Relaxed point defects in ZnSiAl4As6 (I-42d)

Each is one defect in a periodic cell, named by the atoms that it adds and removes. Nearby atoms may have rearranged, and its site needn't be the most stable one. Unless it was free, the lattice is the bulk crystal's, which may come from another functional.

Zn in place of one As atom (Al32As47Si8Zn9, charge -2, atomic moments summing to 0.4 μB), relaxed in r2SCAN:
96
Lattice="0 11.3069 0 11.3069 5.6534 0 2.8267 -2.8267 -16.818" pbc="T T T"
Si 5.676 5.659 -16.803
Si 11.294 11.294 -16.804
Zn 14.082 2.94 -16.637
Zn 4.426 -1.394 -15.463
As 7.055 1.415 -15.509
As 4.295 4.247 -15.469
As 9.989 4.243 -15.476
As 12.652 7.068 -15.473
As 9.899 9.905 -15.469
As 7.078 6.983 -15.44
As 12.665 12.664 -15.443
Al 2.792 -0.169 -14.243
Al 2.842 5.631 -14.061
Al 8.506 5.588 -14.075
Al 5.618 8.447 -14.066
Al 8.434 11.298 -14.084
Al 5.65 2.77 -14.032
Al 11.313 2.795 -13.988
Al 11.276 8.469 -14.028
As 4.15 1.335 -12.691
As 7.108 4.196 -12.617
As 12.744 4.228 -12.602
As 4.22 7.004 -12.589
As 9.845 7.037 -12.612
As 7.125 9.846 -12.617
As 12.762 9.86 -12.625
As 9.835 12.683 -12.615
Al 5.641 11.277 -11.284
Al 2.853 2.779 -11.204
Al 8.478 2.797 -11.164
Al 5.659 5.612 -11.212
Al 11.305 5.63 -11.219
Al 2.838 8.455 -11.2
Al 8.493 8.476 -11.167
Al 11.315 11.284 -11.23
As 7.009 1.398 -9.79
As 4.291 4.175 -9.765
As 9.927 4.201 -9.764
As 7.037 7.069 -9.774
As 12.685 7.076 -9.777
As 9.958 9.849 -9.762
As 4.285 9.855 -9.789
As 12.688 12.728 -9.783
Zn 2.839 -0.012 -8.432
Si 5.662 2.794 -8.41
Zn 2.834 5.632 -8.427
Zn 8.486 5.643 -8.406
Si 5.661 8.471 -8.432
Si 11.334 8.474 -8.404
Zn 8.482 11.29 -8.43
Si 11.316 14.121 -8.427
As 7.052 4.181 -7.056
As 4.264 7.108 -7.074
As 9.931 7.103 -7.053
As 7.049 9.838 -7.06
As 1.394 9.854 -7.074
As 9.926 12.752 -7.073
As 4.267 1.436 -7.045
As 1.411 4.194 -7.037
Al 5.663 5.657 -5.677
Al 11.327 5.656 -5.652
Al 5.666 11.298 -5.653
Al 11.32 11.318 -5.653
Al 2.845 2.82 -5.585
Al 2.835 8.494 -5.622
Al 8.493 8.479 -5.603
Al 8.517 14.135 -5.612
As 1.429 1.364 -4.195
As 4.263 4.298 -4.224
As 9.912 4.295 -4.201
As 7.075 7.02 -4.218
As 1.422 7.061 -4.22
As 4.233 9.944 -4.207
As 9.907 9.939 -4.213
As 7.11 12.672 -4.239
Al 5.7 2.829 -2.846
Al 2.833 5.681 -2.785
Al 5.659 8.488 -2.82
Al 11.34 8.506 -2.794
Al 8.501 11.313 -2.752
Al 11.34 14.176 -2.765
Al 8.501 5.674 -2.743
Al 2.848 11.323 -2.71
As 1.481 4.238 -1.407
As 7.108 4.204 -1.371
As 4.227 7.12 -1.378
As 9.885 7.136 -1.359
As 7.081 9.868 -1.375
As 4.274 12.809 -1.416
As 9.883 12.774 -1.354
As 1.428 9.915 -1.274
Si 2.816 2.8 -0.005
Zn 0.021 5.629 -0.02
Zn 5.677 5.674 -0.003
Si 8.484 8.51 -0.016
Zn 5.606 11.305 -0.016

Zn in place of one Si atom (Al32As48Si7Zn9, charge -2), relaxed in r2SCAN:
96
Lattice="0 11.3069 0 11.3069 5.6534 0 2.8267 -2.8267 -16.818" pbc="T T T"
Zn 2.842 2.825 -16.772
Zn 8.464 8.478 -16.772
As 4.287 -1.399 -15.461
As 7.018 1.401 -15.459
As 9.91 4.261 -15.459
As 12.655 7.035 -15.465
As 9.955 9.928 -15.468
As 12.702 12.701 -15.457
As 4.25 4.221 -15.416
As 7.054 7.084 -15.418
Al 2.826 -0.006 -14.08
Al 2.839 5.601 -14.072
Al 8.463 5.704 -14.072
Al 8.477 11.312 -14.079
Al 5.598 2.828 -14.014
Al 11.306 2.829 -14.033
Al 5.706 8.478 -14.016
Al 11.302 8.481 -14.005
As 4.188 1.384 -12.589
As 7.108 4.238 -12.626
As 12.766 4.233 -12.617
As 4.196 7.067 -12.629
As 9.866 7.058 -12.588
As 7.118 9.918 -12.59
As 12.742 9.9 -12.589
As 9.846 12.728 -12.619
Al 2.821 2.824 -11.17
Al 8.472 2.838 -11.177
Al 5.651 5.653 -11.242
Al 11.323 5.652 -11.214
Al 2.835 8.47 -11.178
Al 8.483 8.482 -11.165
Al 5.653 11.303 -11.2
Al 11.288 11.31 -11.215
As 7.028 1.441 -9.764
As 4.279 4.221 -9.777
As 9.941 4.216 -9.77
As 7.02 7.086 -9.775
As 12.69 7.086 -9.757
As 4.282 9.858 -9.76
As 9.927 9.874 -9.757
As 12.671 12.749 -9.774
Zn 2.828 -0.016 -8.4
Si 5.649 2.829 -8.418
Zn 2.827 5.661 -8.421
Zn 8.482 5.654 -8.421
Si 5.654 8.471 -8.403
Si 11.312 8.484 -8.414
Zn 8.477 11.307 -8.398
Si 11.305 14.134 -8.405
As 4.267 1.449 -7.061
As 1.391 4.21 -7.064
As 7.04 4.198 -7.068
As 9.918 7.115 -7.066
As 4.26 7.106 -7.046
As 1.388 9.845 -7.041
As 7.04 9.851 -7.048
As 9.915 12.764 -7.046
Al 5.659 5.649 -5.652
Al 11.299 5.66 -5.654
Al 2.826 2.828 -5.622
Al 8.463 2.828 -5.606
Al 2.827 8.477 -5.577
Al 8.492 8.482 -5.605
Al 5.643 11.298 -5.642
Al 11.317 11.317 -5.643
As 1.41 1.393 -4.233
As 4.242 4.262 -4.231
As 9.869 4.285 -4.233
As 1.418 7.017 -4.193
As 7.088 7.023 -4.23
As 4.23 9.944 -4.196
As 9.892 9.946 -4.207
As 7.068 12.667 -4.205
Al 5.65 2.821 -2.8
Al 8.478 5.653 -2.752
Al 5.639 8.433 -2.808
Al 11.308 8.487 -2.8
Al 11.318 14.185 -2.808
Al 2.881 5.657 -2.746
Al 2.769 11.303 -2.746
Al 8.481 11.307 -2.73
As 1.442 4.204 -1.362
As 4.253 7.079 -1.407
As 9.853 7.125 -1.354
As 1.395 9.886 -1.404
As 7.061 9.856 -1.364
As 4.211 12.755 -1.363
As 9.9 12.759 -1.364
As 7.103 4.182 -1.349
Zn 0.011 -0.003 -0.044
Si 2.827 2.827 0
Zn 5.635 5.66 -0.045
Zn 2.822 8.479 -0.001
Si 8.446 8.483 -0.001
Si 8.515 14.132 -0.001

Zn in place of one Si atom (Al32As48Si7Zn9, charge -1, atomic moments summing to 0.6 μB), relaxed in r2SCAN:
96
Lattice="0 11.3069 0 11.3069 5.6534 0 2.8267 -2.8267 -16.818" pbc="T T T"
Si 5.654 0.002 -16.811
Zn 2.833 2.822 -16.778
Si 11.285 5.642 -16.807
Zn 5.649 5.656 -16.767
Zn 8.477 8.483 -16.778
Si 11.329 11.318 -16.806
As 4.296 -1.407 -15.461
As 7.013 1.407 -15.458
As 9.905 4.259 -15.458
As 12.66 7.033 -15.467
As 9.953 9.928 -15.466
As 12.712 12.7 -15.458
As 4.246 4.208 -15.424
As 7.067 7.092 -15.425
Al 2.824 -0.011 -14.073
Al 2.842 5.601 -14.059
Al 8.463 5.703 -14.056
Al 8.479 11.316 -14.072
Al 5.593 2.824 -13.994
Al 11.307 2.828 -14.025
Al 5.712 8.48 -14.001
Al 11.304 8.48 -14
As 4.184 1.377 -12.586
As 7.105 4.237 -12.625
As 12.766 4.231 -12.616
As 4.202 7.067 -12.629
As 9.867 7.062 -12.586
As 7.121 9.921 -12.589
As 12.746 9.896 -12.589
As 9.849 12.729 -12.619
Al 2.819 2.821 -11.161
Al 8.473 2.838 -11.173
Al 5.652 5.653 -11.234
Al 11.322 5.652 -11.209
Al 2.836 8.469 -11.173
Al 8.483 8.483 -11.159
Al 5.652 11.302 -11.193
Al 11.29 11.31 -11.212
As 7.028 1.442 -9.765
As 4.28 4.221 -9.776
As 9.94 4.216 -9.769
As 7.02 7.086 -9.773
As 12.687 7.083 -9.753
As 4.282 9.857 -9.758
As 9.929 9.874 -9.758
As 12.672 12.748 -9.774
Zn 2.828 -0.016 -8.4
Si 5.65 2.831 -8.418
Zn 2.826 5.66 -8.422
Zn 8.48 5.654 -8.42
Si 5.655 8.472 -8.402
Si 11.309 8.484 -8.411
Zn 8.476 11.309 -8.403
Si 11.303 14.133 -8.405
As 4.267 1.453 -7.065
As 1.39 4.211 -7.067
As 7.041 4.2 -7.066
As 4.261 7.104 -7.05
As 9.913 7.114 -7.065
As 7.043 9.853 -7.051
As 9.912 12.761 -7.05
As 1.384 9.848 -7.045
Al 5.657 5.651 -5.656
Al 11.296 5.66 -5.659
Al 5.647 11.308 -5.652
Al 11.309 11.311 -5.652
Al 2.825 2.83 -5.629
Al 8.465 2.828 -5.61
Al 2.824 8.478 -5.591
Al 8.486 8.484 -5.606
As 1.409 1.393 -4.239
As 4.24 4.265 -4.234
As 9.867 4.287 -4.231
As 1.412 7.017 -4.208
As 7.084 7.023 -4.225
As 4.232 9.947 -4.212
As 9.887 9.944 -4.208
As 7.07 12.672 -4.206
Al 5.644 2.823 -2.807
Al 2.853 5.648 -2.762
Al 8.478 5.655 -2.753
Al 5.643 8.458 -2.818
Al 11.309 8.485 -2.81
Al 2.79 11.319 -2.764
Al 11.307 14.168 -2.819
Al 8.48 11.309 -2.733
As 1.435 4.199 -1.364
As 7.089 4.194 -1.36
As 4.236 7.085 -1.432
As 9.872 7.11 -1.36
As 7.079 9.845 -1.36
As 1.423 9.869 -1.433
As 4.215 12.758 -1.363
As 9.883 12.769 -1.359
Zn 5.623 5.669 -0.027
Zn 0.031 11.291 -0.026

Si in place of one Zn atom (Al32As48Si9Zn7, charge +2), relaxed in r2SCAN:
96
Lattice="0 11.3069 0 11.3069 5.6534 0 2.8267 -2.8267 -16.818" pbc="T T T"
Si 5.661 5.658 -16.763
Si 11.3 5.651 -16.767
Zn 8.52 8.482 -16.816
As 4.242 -1.428 -15.471
As 6.993 1.364 -15.466
As 9.919 4.247 -15.458
As 4.282 4.253 -15.456
As 7.046 7.058 -15.455
As 12.68 7.051 -15.456
As 9.971 9.942 -15.465
As 12.715 12.737 -15.47
Al 8.48 11.305 -14.077
Al 2.774 0.009 -14.03
Al 5.653 2.815 -13.997
Al 11.292 2.876 -13.971
Al 2.878 5.644 -14.034
Al 8.481 5.65 -14.042
Al 5.666 8.431 -13.975
Al 11.307 8.488 -13.997
As 4.195 1.397 -12.621
As 7.111 4.228 -12.615
As 12.76 4.242 -12.581
As 4.201 7.063 -12.584
As 9.848 7.074 -12.614
As 7.103 9.899 -12.632
As 12.766 9.908 -12.626
As 9.857 12.711 -12.631
Al 2.825 2.827 -11.166
Al 8.489 2.821 -11.16
Al 5.666 5.638 -11.194
Al 11.292 5.667 -11.193
Al 8.47 8.481 -11.16
Al 5.653 11.301 -11.208
Al 11.308 11.309 -11.209
Al 2.828 8.479 -11.129
As 7.033 1.425 -9.772
As 4.281 4.207 -9.767
As 9.934 4.211 -9.762
As 7.029 7.086 -9.761
As 12.675 7.1 -9.768
As 4.287 9.872 -9.757
As 9.929 9.876 -9.775
As 12.678 12.734 -9.758
Zn 2.827 0.008 -8.415
Si 5.659 2.819 -8.416
Zn 2.833 5.646 -8.405
Zn 8.481 5.645 -8.407
Si 5.655 8.476 -8.402
Si 11.303 8.491 -8.412
Zn 8.477 11.294 -8.404
Si 11.306 14.127 -8.406
As 4.266 1.456 -7.058
As 1.387 4.207 -7.053
As 7.043 4.192 -7.056
As 9.914 7.112 -7.063
As 1.396 9.849 -7.065
As 9.914 12.75 -7.054
As 4.265 7.105 -7.047
As 7.039 9.847 -7.042
Al 5.663 5.651 -5.659
Al 11.308 5.654 -5.69
Al 5.643 11.304 -5.657
Al 11.305 11.308 -5.652
Al 2.839 2.842 -5.626
Al 2.825 8.481 -5.612
Al 8.484 8.475 -5.609
Al 8.468 14.114 -5.622
As 1.422 1.367 -4.238
As 4.238 4.295 -4.205
As 9.887 4.285 -4.24
As 1.412 7.037 -4.195
As 7.078 7.025 -4.193
As 4.231 9.926 -4.191
As 9.898 9.919 -4.195
As 7.068 12.66 -4.203
Al 5.653 2.825 -2.838
Al 8.464 5.601 -2.785
Al 2.825 5.663 -2.76
Al 5.655 8.477 -2.806
Al 11.358 8.482 -2.846
Al 8.485 11.294 -2.76
Al 2.844 11.354 -2.786
Al 11.253 14.126 -2.849
As 1.431 4.198 -1.367
As 7.067 4.206 -1.361
As 4.188 7.139 -1.356
As 7.115 9.823 -1.355
As 1.402 9.887 -1.352
As 4.24 12.752 -1.364
As 9.88 12.755 -1.364
As 9.905 7.065 -1.348
Si 2.831 2.821 -0.054
Si 8.479 14.136 -0.055
Zn 0.005 5.647 0.001
Zn 5.613 5.653 -0.001
Si 0.003 11.304 -0.002

Si in place of one Zn atom (Al32As48Si9Zn7, charge +1, atomic moments summing to 0.4 μB), loosely relaxed in r2SCAN:
96
Lattice="0 11.3069 0 11.3069 5.6534 0 2.8267 -2.8267 -16.818" pbc="T T T"
Zn 2.832 2.821 -16.805
Zn 8.497 2.774 -16.796
Si 5.749 5.574 -16.798
Si 11.215 5.73 -16.797
Zn 8.465 8.53 -16.798
As 4.212 -1.454 -15.501
As 6.988 1.354 -15.464
As 4.311 4.242 -15.461
As 9.913 4.269 -15.452
As 7.049 7.037 -15.453
As 12.651 7.063 -15.46
As 9.974 9.95 -15.465
As 12.745 12.756 -15.498
Al 2.762 -0.003 -14.071
Al 2.891 5.652 -14.071
Al 8.481 11.305 -14.08
Al 5.655 2.81 -13.998
Al 11.309 2.882 -14.009
Al 8.479 5.652 -14.036
Al 5.652 8.424 -14.012
Al 11.306 8.495 -13.998
As 4.186 1.384 -12.639
As 7.11 4.228 -12.607
As 12.762 4.241 -12.589
As 4.2 7.064 -12.593
As 9.852 7.074 -12.608
As 7.096 9.889 -12.648
As 12.776 9.92 -12.639
As 9.864 12.724 -12.647
Al 2.827 2.826 -11.184
Al 8.493 2.82 -11.166
Al 5.66 5.64 -11.2
Al 11.297 5.664 -11.197
Al 8.465 8.482 -11.169
Al 5.651 11.297 -11.223
Al 11.311 11.315 -11.226
Al 2.827 8.477 -11.141
As 7.034 1.421 -9.777
As 4.279 4.205 -9.769
As 9.936 4.211 -9.76
As 7.025 7.089 -9.763
As 12.678 7.105 -9.772
As 4.287 9.87 -9.762
As 9.929 9.88 -9.782
As 12.679 12.734 -9.761
Zn 2.827 0.007 -8.42
Si 5.658 2.816 -8.417
Zn 2.83 5.643 -8.401
Zn 8.481 5.649 -8.41
Si 5.653 8.476 -8.4
Si 11.302 8.494 -8.415
Zn 8.48 11.297 -8.4
Si 11.308 14.125 -8.404
As 4.263 1.451 -7.056
As 7.043 4.194 -7.058
As 9.917 7.113 -7.063
As 1.394 9.853 -7.062
As 1.383 4.205 -7.044
As 4.266 7.103 -7.043
As 7.039 9.847 -7.04
As 9.916 12.754 -7.044
Al 11.308 5.656 -5.674
Al 2.829 2.829 -5.614
Al 8.475 2.823 -5.61
Al 5.667 5.653 -5.65
Al 2.822 8.481 -5.606
Al 8.486 8.476 -5.603
Al 5.64 11.301 -5.648
Al 11.304 11.308 -5.632
As 1.416 1.363 -4.212
As 4.238 4.286 -4.212
As 9.895 4.289 -4.214
As 1.417 7.039 -4.183
As 7.088 7.024 -4.187
As 4.221 9.928 -4.187
As 9.89 9.92 -4.182
As 7.068 12.67 -4.209
Al 5.653 2.825 -2.827
Al 2.836 5.652 -2.754
Al 5.655 8.477 -2.804
Al 11.325 8.464 -2.809
Al 8.471 11.306 -2.752
Al 11.289 14.148 -2.808
Al 8.489 5.632 -2.748
Al 2.819 11.322 -2.748
As 1.416 4.206 -1.366
As 7.095 4.186 -1.362
As 4.285 7.043 -1.363
As 7.024 9.912 -1.361
As 9.895 12.749 -1.363
As 4.211 12.771 -1.363
As 9.84 7.135 -1.284
As 1.466 9.823 -1.28
Si 2.802 2.823 -0.05
Si 11.302 5.651 -0.112
Si 8.506 14.134 -0.051

Al in place of one Zn atom (Al73As108Si18Zn17, charge +1), relaxed in r2SCAN:
216
Lattice="16.9603 0 0 0 16.9603 0 8.4801 8.4801 16.818" pbc="T T T"
Al 0 -0.001 0
Zn 5.663 -0.001 0.001
Zn 11.299 0.002 0
Si 8.48 2.825 -0.001
Si 14.125 2.833 0.026
Zn -0.001 5.663 0.001
Zn 5.653 5.654 -0.001
Zn 11.308 5.652 0.001
Si 2.825 8.479 -0.001
Si 8.48 8.48 -0.001
Si 14.135 8.48 -0.001
Zn 0.002 11.298 0
Zn 5.653 11.309 0.001
Zn 11.307 11.307 0
Si 2.835 14.126 0.027
Si 8.48 14.135 -0.001
As 1.457 1.436 1.372
As 7.11 1.435 1.358
As 12.755 1.434 1.362
As 4.187 4.208 1.353
As 9.848 4.218 1.354
As 15.503 4.227 1.359
As 1.458 7.087 1.358
As 7.11 7.087 1.359
As 12.765 7.088 1.355
As 4.196 9.871 1.354
As 9.85 9.872 1.358
As 15.503 9.873 1.357
As 1.457 12.733 1.36
As 7.112 12.742 1.355
As 12.775 12.751 1.354
As 4.206 15.526 1.361
As 9.851 15.525 1.357
As 15.502 15.523 1.372
Al 5.654 2.825 2.749
Al 16.96 8.48 2.75
Al 11.306 14.135 2.749
Al 11.296 2.833 2.758
Al 16.933 2.84 2.771
Al 2.826 5.654 2.809
Al 8.48 5.654 2.811
Al 14.127 5.663 2.818
Al 5.654 8.48 2.751
Al 11.306 8.479 2.75
Al 2.833 11.297 2.817
Al 8.48 11.306 2.811
Al 14.135 11.305 2.809
Al 5.664 14.127 2.759
Al 16.986 14.12 2.771
Al 2.839 16.933 2.832
Al 8.48 16.96 2.81
Al 14.121 16.987 2.832
As 7.018 4.238 4.202
As 12.673 4.24 4.203
As 18.329 4.235 4.201
As 4.285 7.065 4.202
As 9.941 7.066 4.203
As 15.596 7.068 4.204
As 7.02 9.892 4.203
As 12.675 9.893 4.201
As 18.325 9.891 4.204
As 4.288 12.719 4.204
As 9.942 12.721 4.201
As 15.592 12.724 4.201
As 7.022 15.549 4.205
As 12.678 15.545 4.201
As 18.328 15.545 4.22
As 4.282 18.374 4.2
As 9.939 18.37 4.205
As 15.593 18.374 4.22
Al 2.827 2.826 5.604
Al 8.479 2.826 5.599
Al 14.125 2.834 5.61
Al 2.826 8.478 5.6
Al 8.48 8.48 5.598
Al 14.134 8.482 5.599
Al 2.835 14.125 5.61
Al 8.481 14.133 5.599
Al 14.133 14.134 5.605
Al 5.652 5.652 5.656
Al 11.305 5.655 5.658
Al 16.957 5.652 5.658
Al 5.655 11.304 5.658
Al 11.308 11.306 5.655
Al 16.963 11.307 5.657
Al 5.652 16.958 5.659
Al 11.307 16.962 5.659
Al 16.96 16.96 5.675
As 9.851 4.26 7.05
As 7.108 7.045 7.049
As 12.764 7.047 7.05
As 9.852 9.915 7.049
As 15.506 9.917 7.05
As 7.11 12.699 7.05
As 4.198 4.261 7.052
As 15.506 4.261 7.054
As 18.415 7.043 7.05
As 4.197 9.913 7.05
As 12.763 12.698 7.052
As 18.415 12.698 7.055
As 4.198 15.569 7.055
As 9.852 15.567 7.051
As 15.502 15.566 7.056
As 7.108 18.352 7.051
As 12.763 18.35 7.055
As 18.418 18.354 7.056
Si 8.48 5.653 8.403
Si 14.133 5.656 8.408
Si 19.786 5.653 8.408
Zn 5.654 8.48 8.406
Zn 11.307 8.481 8.406
Zn 16.961 8.481 8.409
Si 8.481 11.307 8.404
Si 14.136 11.308 8.408
Si 19.788 11.305 8.409
Zn 5.655 14.133 8.409
Zn 11.308 14.135 8.41
Zn 16.962 14.134 8.413
Si 8.48 16.96 8.409
Si 14.134 16.961 8.414
Si 19.787 16.96 8.414
Zn 5.654 19.786 8.409
Zn 11.306 19.788 8.409
Zn 16.96 19.788 8.413
As 9.874 7.021 9.762
As 15.524 7.024 9.767
As 21.179 7.024 9.763
As 7.087 9.939 9.762
As 12.743 9.935 9.762
As 18.398 9.936 9.767
As 9.872 12.677 9.763
As 15.527 12.676 9.767
As 21.18 12.676 9.766
As 7.088 15.588 9.767
As 12.741 15.59 9.768
As 18.396 15.59 9.769
As 9.873 18.331 9.767
As 15.526 18.331 9.769
As 21.181 18.33 9.768
As 7.09 21.244 9.763
As 12.742 21.244 9.765
As 18.395 21.244 9.767
Al 8.48 8.48 11.142
Al 11.306 5.653 11.214
Al 14.133 8.482 11.159
Al 19.788 8.477 11.159
Al 5.654 11.307 11.214
Al 11.315 11.314 11.208
Al 16.962 11.306 11.219
Al 8.482 14.132 11.159
Al 14.136 14.135 11.16
Al 19.788 14.132 11.161
Al 11.306 16.961 11.219
Al 16.96 16.96 11.221
Al 22.614 16.959 11.219
Al 8.478 19.788 11.158
Al 14.133 19.788 11.161
Al 19.786 19.785 11.158
Al 16.959 22.614 11.218
Al 22.605 22.606 11.208
As 7.065 7.112 12.597
As 12.716 7.11 12.615
As 18.372 7.115 12.613
As 9.896 9.846 12.597
As 15.549 9.844 12.613
As 21.205 9.848 12.616
As 7.066 12.761 12.617
As 12.721 12.767 12.613
As 18.375 12.766 12.615
As 9.891 15.5 12.613
As 15.547 15.499 12.614
As 21.202 15.498 12.615
As 7.07 18.419 12.612
As 12.72 18.421 12.614
As 18.375 18.42 12.613
As 9.895 21.157 12.616
As 15.547 21.154 12.615
As 21.2 21.152 12.614
Al 11.321 8.505 14.046
Al 22.601 8.453 14.047
Al 8.507 11.318 13.986
Al 14.143 11.313 14
Al 19.785 11.305 14.008
Al 8.479 16.959 14.007
Al 14.133 16.959 14.007
Al 19.786 16.96 14.007
Al 8.453 22.6 13.985
Al 14.135 22.614 14.008
Al 19.776 22.606 14
Al 16.961 8.479 14.067
Al 11.312 14.142 14.06
Al 16.96 14.134 14.067
Al 22.616 14.134 14.067
Al 11.305 19.784 14.066
Al 16.961 19.785 14.066
Al 22.608 19.777 14.06
As 24.004 9.936 15.446
As 9.917 23.982 15.445
As 12.709 9.934 15.458
As 18.354 9.937 15.459
As 9.912 12.685 15.458
As 15.568 12.677 15.463
As 21.231 12.667 15.462
As 12.698 15.589 15.462
As 18.354 15.588 15.459
As 24.005 15.589 15.46
As 9.915 18.33 15.459
As 15.566 18.331 15.459
As 21.221 18.33 15.463
As 18.352 21.242 15.463
As 24.008 21.234 15.457
As 12.689 21.252 15.462
As 15.567 23.983 15.459
As 21.211 23.984 15.458
Si 11.313 11.313 16.789
Si 22.607 22.606 16.789

Si in place of one Al atom (Al71As108Si19Zn18, charge +1), relaxed in r2SCAN:
216
Lattice="16.9603 0 0 0 16.9603 0 8.4801 8.4801 16.818" pbc="T T T"
Zn 5.65 0.005 0.004
Si 8.482 2.825 -0.001
Si 14.138 2.823 0.001
Zn 0.004 5.649 0.004
Zn 5.655 5.656 0.001
Zn 11.308 5.653 0.002
Si 8.48 8.48 0.002
Zn 5.653 11.309 0.001
Zn 11.306 11.306 0.001
Zn 16.959 11.314 0.006
Si 2.823 14.138 0.001
Si 8.478 14.135 0
Zn 11.313 16.958 0.006
As 1.46 1.434 1.344
As 15.501 15.525 1.343
As 7.113 1.434 1.359
As 12.78 1.432 1.374
As 4.197 4.219 1.356
As 9.852 4.216 1.358
As 15.508 4.202 1.372
As 1.457 7.091 1.357
As 7.111 7.089 1.36
As 12.767 7.086 1.358
As 4.195 9.874 1.357
As 9.85 9.871 1.359
As 15.505 9.87 1.356
As 7.109 12.744 1.359
As 12.765 12.742 1.357
As 1.455 12.759 1.375
As 4.183 15.529 1.371
As 9.848 15.527 1.358
Al 5.66 2.832 2.745
Al 16.996 2.828 2.747
Al 16.96 8.48 2.75
Al 11.3 14.128 2.744
Al 16.925 14.132 2.748
Al 11.308 2.825 2.752
Al 2.833 5.663 2.803
Al 8.481 5.654 2.81
Al 14.136 5.654 2.81
Al 5.653 8.481 2.752
Al 11.307 8.479 2.751
Al 2.826 11.307 2.81
Al 8.48 11.307 2.81
Al 14.128 11.297 2.802
Al 5.653 14.135 2.752
Al 14.132 16.927 2.808
Al 2.829 16.993 2.808
Al 8.48 16.96 2.812
As 7.021 4.238 4.204
As 12.687 4.227 4.204
As 18.324 4.255 4.202
As 4.287 7.065 4.207
As 9.945 7.062 4.203
As 15.591 7.068 4.201
As 7.016 9.898 4.203
As 12.673 9.894 4.205
As 18.33 9.891 4.201
As 4.274 12.732 4.204
As 9.94 12.722 4.204
As 15.597 12.704 4.202
As 7.018 15.546 4.204
As 12.667 15.545 4.207
As 18.291 15.577 4.235
As 15.63 18.343 4.235
As 4.294 18.375 4.207
As 9.943 18.374 4.204
Al 2.822 2.834 5.566
Al 8.481 2.827 5.598
Al 2.828 8.48 5.599
Al 8.48 8.48 5.598
Al 14.132 8.481 5.598
Al 8.48 14.133 5.598
Al 14.139 14.127 5.565
Al 19.787 14.125 5.628
Si 16.96 16.96 5.649
Al 14.134 19.795 5.628
Al 5.649 5.645 5.656
Al 11.311 5.649 5.659
Al 16.958 5.668 5.658
Al 5.649 11.311 5.659
Al 11.312 11.314 5.655
Al 16.963 11.291 5.658
Al 5.662 16.96 5.66
Al 11.298 16.96 5.66
As 9.85 4.261 7.049
As 12.762 7.048 7.05
As 9.854 9.919 7.05
As 7.111 12.7 7.049
As 15.554 15.589 7.015
As 18.366 18.332 7.016
As 4.183 4.244 7.051
As 15.503 4.276 7.051
As 7.106 7.041 7.05
As 18.419 7.047 7.053
As 4.198 9.914 7.05
As 15.502 9.914 7.052
As 12.778 12.716 7.05
As 18.416 12.685 7.052
As 4.2 15.566 7.051
As 9.85 15.566 7.053
As 7.11 18.354 7.053
As 12.76 18.355 7.051
Si 8.479 5.653 8.408
Si 14.128 5.664 8.414
Si 19.784 5.65 8.407
Zn 5.654 8.479 8.408
Zn 11.307 8.483 8.408
Zn 16.961 8.481 8.408
Si 8.481 11.308 8.409
Si 14.137 11.311 8.407
Si 19.793 11.299 8.414
Zn 5.659 14.128 8.412
Zn 11.307 14.135 8.407
Zn 16.987 14.125 8.41
Si 19.773 16.928 8.405
Si 8.481 16.961 8.408
Si 14.147 16.993 8.405
Zn 5.654 19.785 8.409
Zn 11.302 19.794 8.412
Zn 16.93 19.796 8.409
As 12.766 15.591 9.743
As 21.155 18.328 9.745
As 9.872 7.024 9.763
As 15.527 7.026 9.765
As 21.176 7.02 9.763
As 7.089 9.936 9.763
As 12.745 9.94 9.762
As 18.394 9.936 9.765
As 9.874 12.681 9.765
As 15.528 12.689 9.756
As 21.181 12.676 9.766
As 7.087 15.592 9.762
As 18.389 15.583 9.777
As 9.875 18.328 9.763
As 15.532 18.337 9.778
As 7.087 21.24 9.764
As 12.741 21.246 9.765
As 18.392 21.231 9.754
Al 11.303 5.656 11.218
Al 8.48 8.481 11.157
Al 14.136 8.483 11.16
Al 19.785 8.478 11.16
Al 5.657 11.305 11.219
Al 11.308 11.309 11.216
Al 16.966 11.314 11.215
Al 8.48 14.136 11.16
Al 14.138 14.136 11.162
Al 19.793 14.124 11.169
Al 11.317 16.963 11.209
Al 16.96 16.96 11.235
Al 22.603 16.957 11.209
Al 8.48 19.785 11.159
Al 14.128 19.798 11.169
Al 19.783 19.786 11.161
Al 16.954 22.608 11.215
Al 22.612 22.612 11.216
As 7.065 7.113 12.608
As 12.72 7.115 12.61
As 18.37 7.107 12.607
As 9.896 9.847 12.608
As 21.202 9.845 12.61
As 15.552 9.853 12.609
As 7.068 12.767 12.612
As 12.721 12.769 12.611
As 18.374 12.766 12.619
As 9.902 15.503 12.605
As 15.546 15.498 12.618
As 21.199 15.501 12.614
As 7.059 18.417 12.605
As 12.722 18.419 12.613
As 18.375 18.421 12.617
As 9.893 21.153 12.611
As 15.547 21.154 12.619
As 21.199 21.151 12.611
Al 8.482 11.305 14.003
Al 14.137 11.309 14.006
Al 19.79 11.303 14.009
Al 8.48 16.96 14.004
Al 14.133 16.962 14.013
Al 19.787 16.959 14.013
Al 8.478 22.614 14.002
Al 14.13 22.618 14.009
Al 19.783 22.611 14.006
Al 11.306 8.481 14.062
Al 16.961 8.48 14.065
Al 22.614 8.478 14.062
Al 11.308 14.137 14.065
Al 16.962 14.133 14.073
Al 22.615 14.132 14.066
Al 11.305 19.788 14.066
Al 16.959 19.787 14.072
Al 22.612 19.783 14.065
As 12.7 9.935 15.457
As 18.358 9.933 15.465
As 24.006 9.936 15.459
As 9.914 12.677 15.457
As 15.568 12.677 15.463
As 21.224 12.674 15.464
As 12.698 15.59 15.462
As 18.354 15.589 15.464
As 24.009 15.584 15.462
As 9.911 18.337 15.463
As 15.567 18.331 15.464
As 21.222 18.33 15.462
As 12.696 21.245 15.463
As 18.352 21.243 15.462
As 24.007 21.242 15.457
As 9.914 23.984 15.458
As 15.563 23.987 15.464
As 21.22 23.985 15.457
Zn 8.48 8.48 16.808
Si 11.314 11.314 16.807
Si 11.305 16.963 16.816
Si 22.615 16.958 16.816
Si 22.607 22.607 16.806
